Relaxed structures: Fd-3m C(111) on R-3c TeO3(10-11)

8 cells of C(111) on 2 of TeO3(10-11), with [10-1] along [1-210]; the film is strained by +4.9% and −3.0% in the plane and +0.0% along its normal. The learned potential PET-MAD placed the film on the substrate, for up to three pairs of terminations. DFT then relaxed up to 6 Å on each side of the interface, with the rest of the substrate held and the rest of the film rigid, and the same atoms of each slab alone.

The interface (C112H8O54Te18), relaxed in r2SCAN+rVV10:
192
Lattice="4.883 0 0 0 9.1396 0 0 0 48" pbc="T T F"
O 0.32 8.348 7.298
O 1.044 1.885 7.382
O 4.719 7.188 7.656
Te 0.057 0.927 8.549
Te 2.387 5.603 8.58
O 3.227 0.047 8.943
O 0.836 4.578 8.893
O 4.15 2.493 9.445
O 1.747 7.114 9.498
O 3.327 4.989 10.095
O 0.884 0.401 10.194
Te 0.007 3.897 10.557
Te 2.482 8.538 10.619
O 1.593 2.907 10.957
O 4.045 7.499 10.963
O 0.738 5.399 11.512
O 3.231 0.86 11.575
O 4.038 3.315 12.155
O 1.602 7.869 12.175
Te 2.45 2.299 12.608
Te 0.011 6.849 12.599
O 0.878 1.294 12.996
O 3.315 5.853 12.998
O 1.755 3.758 13.609
O 4.196 8.328 13.609
O 3.319 1.656 14.174
O 0.877 6.226 14.174
Te 0 0.656 14.614
Te 2.442 5.226 14.614
O 4.005 4.227 15.055
O 1.564 8.796 15.055
O 0.686 2.125 15.62
O 3.128 6.695 15.62
O 4.005 0.024 16.186
O 1.564 4.593 16.186
Te 0 3.594 16.626
Te 2.442 8.164 16.626
O 3.319 2.594 17.066
O 0.877 7.164 17.066
O 1.755 0.492 17.631
O 4.196 5.062 17.631
O 0.877 2.961 18.197
O 3.319 7.53 18.197
Te 2.442 1.961 18.637
Te 0 6.531 18.637
O 4.005 0.961 19.077
O 1.564 5.531 19.077
O 3.128 3.429 19.643
O 0.686 7.999 19.643
O 1.569 1.334 20.22
O 4.003 5.9 20.223
Te 4.881 0.338 20.662
Te 2.439 4.889 20.659
O 0.87 3.89 21.12
O 3.316 8.459 21.101
O 4.185 1.793 21.698
O 1.724 6.341 21.681
O 3.296 4.258 22.25
O 0.874 8.836 22.242
Te 0.002 3.281 22.709
Te 2.435 7.809 22.661
O 1.564 2.199 23.116
O 3.981 6.807 23.176
O 3.173 0.086 23.755
O 0.61 4.77 23.764
O 4.012 2.641 24.293
O 1.549 7.314 24.298
Te 2.448 1.571 24.674
Te 4.86 6.276 24.802
O 0.737 0.769 25.399
O 3.147 5.426 25.439
O 1.787 3.199 25.494
C 0.656 0.863 26.788
C 3.06 0.934 26.809
C 3.088 5.453 26.821
C 4.31 7.692 26.837
C 1.841 3.184 26.862
C 0.619 5.479 26.877
C 4.294 3.174 26.981
C 1.855 7.732 26.968
C 3.078 8.494 27.196
C 4.299 1.667 27.269
C 0.614 3.951 27.321
C 1.853 6.234 27.309
C 0.63 8.478 27.308
C 1.854 1.644 27.373
C 3.079 3.933 27.353
C 4.301 6.227 27.386
C 1.844 1.654 28.896
C 4.291 1.657 28.88
C 3.066 3.947 28.908
C 0.625 3.956 28.905
C 1.851 6.229 28.895
C 4.286 6.23 28.91
C 0.62 8.508 28.894
C 3.071 8.52 28.883
C 1.846 0.132 29.391
C 4.289 0.137 29.391
C 0.624 2.421 29.4
C 3.068 2.418 29.402
C 1.848 4.71 29.41
C 4.288 4.706 29.413
C 0.629 6.991 29.406
C 3.069 6.997 29.399
C 1.848 0.145 30.944
C 4.29 0.145 30.944
C 0.627 2.43 30.944
C 3.069 2.43 30.944
C 1.848 4.715 30.944
C 4.29 4.715 30.944
C 0.627 7 30.944
C 3.069 7 30.944
C 0.627 0.902 31.46
C 3.069 0.902 31.46
C 1.848 3.187 31.46
C 4.29 3.187 31.46
C 0.627 5.471 31.46
C 3.069 5.471 31.46
C 1.848 7.756 31.46
C 4.29 7.756 31.46
C 0.627 0.906 32.999
C 3.069 0.906 32.999
C 1.848 3.191 32.999
C 4.29 3.191 32.999
C 0.627 5.476 32.999
C 3.069 5.476 32.999
C 1.848 7.761 32.999
C 4.29 7.761 32.999
C 1.848 1.663 33.515
C 4.29 1.663 33.515
C 0.627 3.948 33.515
C 3.069 3.948 33.515
C 1.848 6.233 33.515
C 4.29 6.233 33.515
C 0.627 8.518 33.515
C 3.069 8.518 33.515
C 1.848 1.668 35.054
C 4.29 1.668 35.054
C 0.627 3.953 35.054
C 3.069 3.953 35.054
C 1.848 6.238 35.054
C 4.29 6.238 35.054
C 0.627 8.523 35.054
C 3.069 8.523 35.054
C 1.848 0.14 35.57
C 4.29 0.14 35.57
C 0.627 2.425 35.57
C 3.069 2.425 35.57
C 1.848 4.71 35.57
C 4.29 4.71 35.57
C 0.627 6.995 35.57
C 3.069 6.995 35.57
C 1.848 0.15 37.104
C 4.29 0.15 37.104
C 0.627 2.434 37.104
C 3.069 2.434 37.104
C 1.848 4.72 37.104
C 4.29 4.72 37.104
C 0.627 7.004 37.104
C 3.069 7.004 37.104
C 0.627 0.909 37.617
C 3.068 0.909 37.617
C 1.848 3.193 37.617
C 4.289 3.193 37.617
C 0.627 5.478 37.617
C 3.068 5.478 37.617
C 1.848 7.763 37.617
C 4.289 7.763 37.617
C 0.627 0.918 39.157
C 3.069 0.918 39.157
C 1.848 3.203 39.157
C 4.29 3.203 39.157
C 0.627 5.488 39.157
C 3.069 5.488 39.157
C 1.848 7.773 39.157
C 4.29 7.773 39.157
C 1.848 1.683 39.641
C 4.289 1.683 39.641
C 0.627 3.968 39.641
C 3.069 3.968 39.641
C 1.848 6.253 39.641
C 4.289 6.253 39.641
C 0.627 8.538 39.641
C 3.069 8.538 39.641
H 1.849 1.691 40.741
H 4.29 1.691 40.741
H 0.628 3.976 40.741
H 3.07 3.976 40.741
H 1.849 6.261 40.741
H 4.29 6.261 40.741
H 0.628 8.546 40.741
H 3.07 8.546 40.741

The strained slab of Fd-3m C(111) alone (C112H8), relaxed in r2SCAN+rVV10:
120
Lattice="4.883 0 0 0 9.1396 0 0 0 28" pbc="T T F"
C 0.635 0.173 6.906
C 3.076 0.176 6.91
C 1.854 0.892 6.905
C 4.299 0.891 6.907
C 0.631 4.746 6.914
C 3.072 4.741 6.912
C 1.853 5.461 6.912
C 4.292 5.46 6.915
C 1.854 2.343 7.575
C 4.295 2.344 7.576
C 0.633 3.294 7.574
C 3.074 3.294 7.576
C 1.852 6.916 7.576
C 4.295 6.915 7.578
C 0.631 7.866 7.572
C 3.074 7.867 7.575
C 1.855 1.745 9.12
C 4.296 1.744 9.121
C 0.633 3.865 9.105
C 3.079 3.867 9.104
C 1.852 6.313 9.12
C 4.295 6.312 9.12
C 0.631 8.435 9.102
C 3.07 8.437 9.106
C 1.848 0.117 9.54
C 4.294 0.115 9.54
C 1.856 4.684 9.539
C 4.298 4.686 9.542
C 0.634 2.42 9.697
C 3.076 2.421 9.696
C 0.631 6.989 9.696
C 3.074 6.989 9.696
C 1.854 0.135 11.175
C 4.296 0.135 11.175
C 0.634 2.42 11.175
C 3.075 2.42 11.175
C 1.854 4.705 11.175
C 4.296 4.705 11.175
C 0.634 6.99 11.175
C 3.075 6.99 11.175
C 0.633 0.892 11.69
C 3.075 0.892 11.69
C 1.854 3.177 11.69
C 4.296 3.177 11.69
C 0.633 5.462 11.69
C 3.075 5.462 11.69
C 1.854 7.747 11.69
C 4.296 7.747 11.69
C 0.634 0.897 13.229
C 3.075 0.897 13.229
C 1.854 3.182 13.229
C 4.296 3.182 13.229
C 0.634 5.466 13.229
C 3.075 5.466 13.229
C 1.854 7.752 13.229
C 4.296 7.752 13.229
C 1.854 1.654 13.745
C 4.296 1.654 13.745
C 0.633 3.938 13.745
C 3.075 3.938 13.745
C 1.854 6.223 13.745
C 4.296 6.223 13.745
C 0.633 8.508 13.745
C 3.075 8.508 13.745
C 1.854 1.658 15.284
C 4.296 1.658 15.284
C 0.634 3.943 15.284
C 3.075 3.943 15.284
C 1.854 6.228 15.284
C 4.296 6.228 15.284
C 0.634 8.513 15.284
C 3.075 8.513 15.284
C 1.854 0.13 15.8
C 4.296 0.13 15.8
C 0.633 2.415 15.8
C 3.075 2.415 15.8
C 1.854 4.7 15.8
C 4.296 4.7 15.8
C 0.633 6.985 15.8
C 3.075 6.985 15.8
C 1.854 0.14 17.334
C 4.296 0.14 17.334
C 0.633 2.425 17.334
C 3.075 2.425 17.334
C 1.854 4.71 17.334
C 4.296 4.71 17.334
C 0.633 6.995 17.334
C 3.075 6.995 17.334
C 0.633 0.899 17.847
C 3.075 0.899 17.847
C 1.854 3.184 17.847
C 4.295 3.184 17.847
C 0.633 5.469 17.847
C 3.075 5.469 17.847
C 1.854 7.754 17.847
C 4.295 7.754 17.847
C 0.633 0.908 19.387
C 3.075 0.908 19.387
C 1.854 3.193 19.387
C 4.296 3.193 19.387
C 0.633 5.478 19.387
C 3.075 5.478 19.387
C 1.854 7.763 19.387
C 4.296 7.763 19.387
C 1.854 1.673 19.871
C 4.296 1.673 19.871
C 0.633 3.958 19.871
C 3.075 3.958 19.871
C 1.854 6.243 19.871
C 4.296 6.243 19.871
C 0.633 8.528 19.871
C 3.075 8.528 19.871
H 1.855 1.682 20.971
H 4.297 1.682 20.971
H 0.634 3.967 20.971
H 3.076 3.967 20.971
H 1.855 6.251 20.971
H 4.297 6.251 20.971
H 0.634 8.537 20.971
H 3.076 8.537 20.971
